Relaxed surfaces of Zr2BS (R-3m)

Miller indices refer to the conventional cell with roughly a = 3.5 Å, c = 18.1 Å. A slab's termination, or an adsorbate's site, needn't be the most stable one. Unless it was free, the lattice is the bulk crystal's, which may come from another functional.

A (10-14) slab (6 B, 6 S and 12 Zr atoms), relaxed in r2SCAN+rVV10:
24
Lattice="3.5299 0 0 0 7.3062 0 0 0 27.9394" pbc="T T F"
S 1.765 1.875 7.428
Zr 0 3.918 7.715
B 1.765 5.502 7.668
Zr 0 7.206 7.829
Zr 1.765 5.682 10.087
B 0 0.004 10.153
Zr 1.765 1.63 10.236
S 0 3.645 10.192
Zr 0 0.078 12.548
B 1.765 1.715 12.694
S 1.765 5.372 12.718
Zr 0 3.347 12.848
Zr 1.765 1.769 15.091
B 0 3.401 15.245
S 0 7.051 15.222
Zr 1.765 5.038 15.391
S 1.765 1.471 17.747
Zr 0 3.487 17.704
B 1.765 5.113 17.787
Zr 0 6.741 17.853
Zr 1.765 5.217 20.11
Zr 1.765 1.199 20.224
B 0 6.92 20.271
S 0 3.242 20.512

A (0001) slab (6 B, 6 S and 12 Zr atoms), relaxed in r2SCAN+rVV10:
24
Lattice="3.5299 0 0 0 6.1141 0 0 0 33.1905" pbc="T T F"
S 0 0.09 7.608
Zr 1.765 5.179 9.196
Zr 0 1.953 9.284
B 1.765 1.013 10.538
B 0 4.084 10.506
Zr 1.765 3.071 11.794
Zr 0 6.097 11.849
S 0 2.046 13.56
S 1.765 5.088 13.572
Zr 1.765 1.018 15.303
Zr 0 4.074 15.304
B 0 0 16.595
B 1.765 3.057 16.595
Zr 0 2.04 17.886
Zr 1.765 5.096 17.888
S 1.765 1.026 19.619
S 0 4.068 19.631
Zr 0 0.017 21.342
Zr 1.765 3.043 21.396
B 0 2.03 22.684
B 1.765 5.101 22.652
Zr 0 4.161 23.907
Zr 1.765 0.935 23.994
S 0 6.024 25.582

A (10-17) slab (14 B, 14 S and 28 Zr atoms), relaxed in r2SCAN+rVV10:
56
Lattice="7.0599 0 0 -1.765 9.362 0 0 0 28.8597" pbc="T T F"
S 0.001 5.55 7.401
Zr 1.701 3.914 8.284
Zr 5.36 3.914 8.285
B 0 2.298 8.634
B 3.528 2.283 8.572
Zr 1.771 0.769 9.071
Zr 5.289 0.776 9.081
S 1.781 8.167 9.338
S 5.279 8.17 9.327
Zr 0 6.308 10.043
Zr 3.531 6.353 10.15
B 1.757 4.699 10.475
B 5.302 4.701 10.476
Zr 3.529 3.139 10.838
Zr 0.001 3.121 10.899
S 1.773 1.196 11.523
S 5.288 1.201 11.53
Zr 1.754 8.633 12.091
Zr 5.306 8.637 12.088
B -0.002 7.037 12.404
B 3.531 7.043 12.402
Zr 1.757 5.436 12.751
Zr 5.301 5.435 12.754
S 0 3.538 13.481
S 3.53 3.529 13.458
Zr 1.766 1.621 14.15
Zr 5.294 1.623 14.159
B 3.532 -0.001 14.432
B 7.058 0.001 14.427
Zr -0.001 7.741 14.71
Zr 3.531 7.739 14.701
S 1.765 5.824 15.378
S 5.295 5.832 15.402
Zr 0.008 3.926 16.109
Zr 3.524 3.927 16.106
B 1.767 2.325 16.456
B 5.293 2.319 16.458
Zr 0.011 0.729 16.769
Zr 3.519 0.725 16.772
S -0.008 8.166 17.336
S 3.537 8.161 17.33
Zr 1.764 6.241 17.961
Zr 5.296 6.223 18.021
B 0.008 4.663 18.385
B 3.523 4.661 18.383
Zr 5.294 3.009 18.71
Zr 1.765 3.054 18.817
S -0.016 1.195 19.521
S 3.546 1.192 19.533
Zr -0.006 8.593 19.789
Zr 3.536 8.586 19.778
B 1.765 7.064 20.225
B 5.297 7.079 20.288
Zr 0.064 5.448 20.576
Zr 3.465 5.448 20.574
S 1.764 3.812 21.459

A (10-17) slab (7 B, 7 S and 14 Zr atoms), relaxed in r2SCAN+rVV10 with the first 10 atoms held:
28
Lattice="3.5299 0 0 -1.765 9.362 0 0 0 28.1912" pbc="T T F"
B 0 2.374 11.781
Zr 1.765 0.764 12.103
S 1.765 8.22 12.771
Zr 0 6.314 13.44
B 1.765 4.704 13.761
Zr 0 3.093 14.083
S 1.765 1.187 14.751
Zr 1.765 8.644 15.42
B 0 7.033 15.741
Zr 1.765 5.422 16.063
Zr 0 8.611 7.643
B 1.765 7.028 7.919
Zr 0 5.474 8.406
S 1.765 3.478 8.621
Zr 0 1.672 9.487
B 1.765 0.035 9.823
Zr 1.765 7.83 10.203
S 0 5.874 10.843
Zr 1.765 3.964 11.443
S 0 3.515 16.689
Zr 1.765 1.591 17.34
B 0 0.004 17.701
Zr 0 7.728 18.119
S 1.765 5.862 18.795
Zr 0 3.92 19.152
B 1.765 2.433 19.561
Zr 0 0.694 19.935
S 0 8.419 20.669

A (11-26) slab (7 B, 7 S and 14 Zr atoms), relaxed in r2SCAN+rVV10:
28
Lattice="6.1141 0 0 2.038 7.0162 0 0 0 25.4482" pbc="T T F"
Zr 6.308 4.079 7.716
S 1.07 1.803 8.029
B 2.057 5.171 8.284
Zr 3.976 6.385 8.979
Zr 3.044 3.211 9.124
S 4.075 0.881 9.61
B 5.098 4.405 9.639
Zr 7.121 5.515 10.354
Zr 6.096 2.34 10.54
B 2.039 3.469 11.218
S 3.064 6.989 11.197
Zr 4.075 4.574 11.897
Zr 3.068 1.468 12.062
B 5.095 2.576 12.724
S 6.114 6.084 12.724
Zr 7.122 3.684 13.387
Zr 6.115 0.579 13.552
B 2.037 1.683 14.231
S 3.05 5.179 14.251
Zr 4.094 2.812 14.908
Zr 5.107 6.654 15.094
B 5.092 0.747 15.809
S 6.115 4.271 15.838
Zr 1.032 1.942 16.324
Zr 2.138 5.784 16.469
B 4.057 6.998 17.164
S 3.006 3.35 17.419
Zr 3.882 1.074 17.732

A (1 0 -1 10) slab (7 B, 7 S and 14 Zr atoms), relaxed in r2SCAN+rVV10:
28
Lattice="3.5299 0 0 0 11.8576 0 0 0 25.5513" pbc="T T F"
Zr 0 6.824 7.687
S 0 11.078 8.101
B 1.765 5.32 8.207
Zr 0 3.842 8.914
Zr 1.765 9.549 9.087
S 1.765 1.998 9.55
B 0 7.914 9.707
Zr 1.765 6.452 10.347
Zr 0 0.265 10.532
B 1.765 10.579 11.203
S 0 4.619 11.251
Zr 0 9.067 11.843
Zr 1.765 2.849 12.181
B 0 1.349 12.776
S 1.765 7.278 12.776
Zr 1.765 11.707 13.371
Zr 0 5.489 13.708
B 1.765 3.977 14.348
S 0 9.937 14.301
Zr 0 2.434 15.019
Zr 1.765 8.104 15.204
B 0 6.642 15.844
S 1.765 0.7 16.001
Zr 1.765 5.007 16.465
Zr 0 10.714 16.637
B 1.765 9.236 17.344
S 0 3.478 17.45
Zr 0 7.732 17.864
